Relaxed surfaces of MgHg3Te4 (P-43m)

Miller indices refer to the conventional cell with roughly a = 6.6 Å. A slab's termination, or an adsorbate's site, needn't be the most stable one. Unless it was free, the lattice is the bulk crystal's, which may come from another functional.

A (100) slab with N added as an adsorbate (6 Hg, 2 Mg, 1 N and 8 Te atoms, net moment 1 μB), relaxed in RPBE with the first 11 atoms held:
17
Lattice="6.7135 0 0 0 6.7135 0 0 0 27.747" pbc="T T F"
Hg 3.357 0 7.311
Te 5.273 1.85 7.537
Te 1.441 4.864 7.537
Mg 0 0 9.258
Hg 3.357 3.357 9.252
Te 1.676 1.633 10.924
Te 5.037 5.081 10.924
Hg 0 3.357 12.57
Hg 3.357 0 12.677
Te 5.081 1.676 14.323
Te 1.633 5.037 14.323
Hg 3.004 3.021 15.845
Mg 6.704 6.705 16.064
N 5.217 6.222 17.31
Te 1.894 1.271 17.789
Hg 6.361 2.804 18.243
Te 4.418 4.782 18.302

A (100) slab with N added as an adsorbate (6 Hg, 2 Mg, 1 N and 8 Te atoms, net moment 1 μB), relaxed in RPBE with the first 11 atoms held:
17
Lattice="6.7135 0 0 0 6.7135 0 0 0 27.747" pbc="T T F"
Hg 3.357 0 7.311
Te 5.273 1.85 7.537
Te 1.441 4.864 7.537
Mg 0 0 9.258
Hg 3.357 3.357 9.252
Te 1.676 1.633 10.924
Te 5.037 5.081 10.924
Hg 0 3.357 12.57
Hg 3.357 0 12.677
Te 5.081 1.676 14.323
Te 1.633 5.037 14.323
Mg 0.069 0.081 16.021
Hg 3.275 3.021 16.041
N 5.851 5.567 17.357
Te 3.861 5.46 17.462
Hg 0.117 3.742 17.703
Te 1.627 1.558 17.907

A (100) slab with N added as an adsorbate (6 Hg, 2 Mg, 1 N and 8 Te atoms, net moment 1 μB), relaxed in RPBE with the first 11 atoms held:
17
Lattice="6.7135 0 0 0 6.7135 0 0 0 27.747" pbc="T T F"
Hg 3.357 0 7.311
Te 5.273 1.85 7.537
Te 1.441 4.864 7.537
Mg 0 0 9.258
Hg 3.357 3.357 9.252
Te 1.676 1.633 10.924
Te 5.037 5.081 10.924
Hg 0 3.357 12.57
Hg 3.357 0 12.677
Te 5.081 1.676 14.323
Te 1.633 5.037 14.323
Mg 0.444 0.249 15.992
Hg 3.601 3.513 15.992
N 2.242 6.707 17.184
Te 4.066 5.863 17.606
Te 1.846 1.924 17.836
Hg 0.016 4.553 21.556

A (100) slab with N added as an adsorbate (6 Hg, 2 Mg, 1 N and 8 Te atoms, net moment 1 μB), relaxed in RPBE with the first 11 atoms held:
17
Lattice="6.7135 0 0 0 6.7135 0 0 0 27.747" pbc="T T F"
Hg 3.357 0 7.311
Te 5.273 1.85 7.537
Te 1.441 4.864 7.537
Mg 0 0 9.258
Hg 3.357 3.357 9.252
Te 1.676 1.633 10.924
Te 5.037 5.081 10.924
Hg 0 3.357 12.57
Hg 3.357 0 12.677
Te 5.081 1.676 14.323
Te 1.633 5.037 14.323
Mg 6.59 6.585 15.91
Hg 3.29 3.395 16.088
Te 2.049 1.185 17.53
Te 4.791 5.354 17.764
Hg 6.421 3.412 18.547
N 0.704 1.633 18.966

A (100) slab (6 Hg, 2 Mg and 8 Te atoms), relaxed in RPBE with the first 11 atoms held:
16
Lattice="6.7135 0 0 0 6.7135 0 0 0 27.747" pbc="T T F"
Hg 3.357 0 7.311
Te 5.273 1.85 7.537
Te 1.441 4.864 7.537
Mg 0 0 9.258
Hg 3.357 3.357 9.252
Te 1.676 1.633 10.924
Te 5.037 5.081 10.924
Hg 0 3.357 12.57
Hg 3.357 0 12.677
Te 5.081 1.676 14.323
Te 1.633 5.037 14.323
Mg 0.003 0.001 15.992
Hg 3.353 3.351 15.988
Te 1.846 1.437 17.718
Te 4.861 5.266 17.697
Hg 6.703 3.343 17.935

A (100) slab with C added as an adsorbate (1 C, 6 Hg, 2 Mg and 8 Te atoms, net moment 0.1 μB), relaxed in RPBE with the first 11 atoms held:
17
Lattice="6.7135 0 0 0 6.7135 0 0 0 27.747" pbc="T T F"
Hg 3.357 0 7.311
Te 5.273 1.85 7.537
Te 1.441 4.864 7.537
Mg 0 0 9.258
Hg 3.357 3.357 9.252
Te 1.676 1.633 10.924
Te 5.037 5.081 10.924
Hg 0 3.357 12.57
Hg 3.357 0 12.677
Te 5.081 1.676 14.323
Te 1.633 5.037 14.323
Hg 2.889 2.864 15.69
Mg 6.6 6.684 16.131
C 5.572 5.391 17.529
Te 1.711 1.449 17.828
Hg 0.106 3.67 17.808
Te 3.93 5.256 18.666

A (100) slab with C added as an adsorbate (1 C, 6 Hg, 2 Mg and 8 Te atoms), relaxed in RPBE with the first 11 atoms held:
17
Lattice="6.7135 0 0 0 6.7135 0 0 0 27.747" pbc="T T F"
Hg 3.357 0 7.311
Te 5.273 1.85 7.537
Te 1.441 4.864 7.537
Mg 0 0 9.258
Hg 3.357 3.357 9.252
Te 1.676 1.633 10.924
Te 5.037 5.081 10.924
Hg 0 3.357 12.57
Hg 3.357 0 12.677
Te 5.081 1.676 14.323
Te 1.633 5.037 14.323
Hg 2.902 2.874 15.735
Mg 6.656 6.687 16.113
C 5.606 5.541 17.611
Te 1.629 1.555 17.827
Hg 6.34 3.526 17.778
Te 4.45 6.386 18.995

A (100) slab with C added as an adsorbate (1 C, 6 Hg, 2 Mg and 8 Te atoms), relaxed in RPBE with the first 11 atoms held:
17
Lattice="6.7135 0 0 0 6.7135 0 0 0 27.747" pbc="T T F"
Hg 3.357 0 7.311
Te 5.273 1.85 7.537
Te 1.441 4.864 7.537
Mg 0 0 9.258
Hg 3.357 3.357 9.252
Te 1.676 1.633 10.924
Te 5.037 5.081 10.924
Hg 0 3.357 12.57
Hg 3.357 0 12.677
Te 5.081 1.676 14.323
Te 1.633 5.037 14.323
Hg 2.686 2.968 15.887
Mg 6.248 6.531 16.086
Hg 6.127 3.934 17.251
C 2.525 1.479 17.483
Te 3.927 0.086 17.988
Te 0.627 1.286 18.365

A (100) slab with C added as an adsorbate (1 C, 6 Hg, 2 Mg and 8 Te atoms), relaxed in RPBE with the first 11 atoms held:
17
Lattice="6.7135 0 0 0 6.7135 0 0 0 27.747" pbc="T T F"
Hg 3.357 0 7.311
Te 5.273 1.85 7.537
Te 1.441 4.864 7.537
Mg 0 0 9.258
Hg 3.357 3.357 9.252
Te 1.676 1.633 10.924
Te 5.037 5.081 10.924
Hg 0 3.357 12.57
Hg 3.357 0 12.677
Te 5.081 1.676 14.323
Te 1.633 5.037 14.323
Hg 3.856 3.71 15.897
Mg 0 6.605 15.993
C 6.223 5.588 17.834
Te 4.063 5.606 17.933
Hg 0.042 3.519 18.528
Te 0.613 0.649 18.708

A (100) slab with C added as an adsorbate (1 C, 6 Hg, 2 Mg and 8 Te atoms), relaxed in RPBE with the first 11 atoms held:
17
Lattice="6.7135 0 0 0 6.7135 0 0 0 27.747" pbc="T T F"
Hg 3.357 0 7.311
Te 5.273 1.85 7.537
Te 1.441 4.864 7.537
Mg 0 0 9.258
Hg 3.357 3.357 9.252
Te 1.676 1.633 10.924
Te 5.037 5.081 10.924
Hg 0 3.357 12.57
Hg 3.357 0 12.677
Te 5.081 1.676 14.323
Te 1.633 5.037 14.323
Hg 3.71 3.588 15.938
Mg 0.287 0.126 16.095
C 2.223 6.709 17.263
Te 4.152 5.929 17.538
Te 1.797 1.988 17.725
Hg 0.168 4.373 21.801
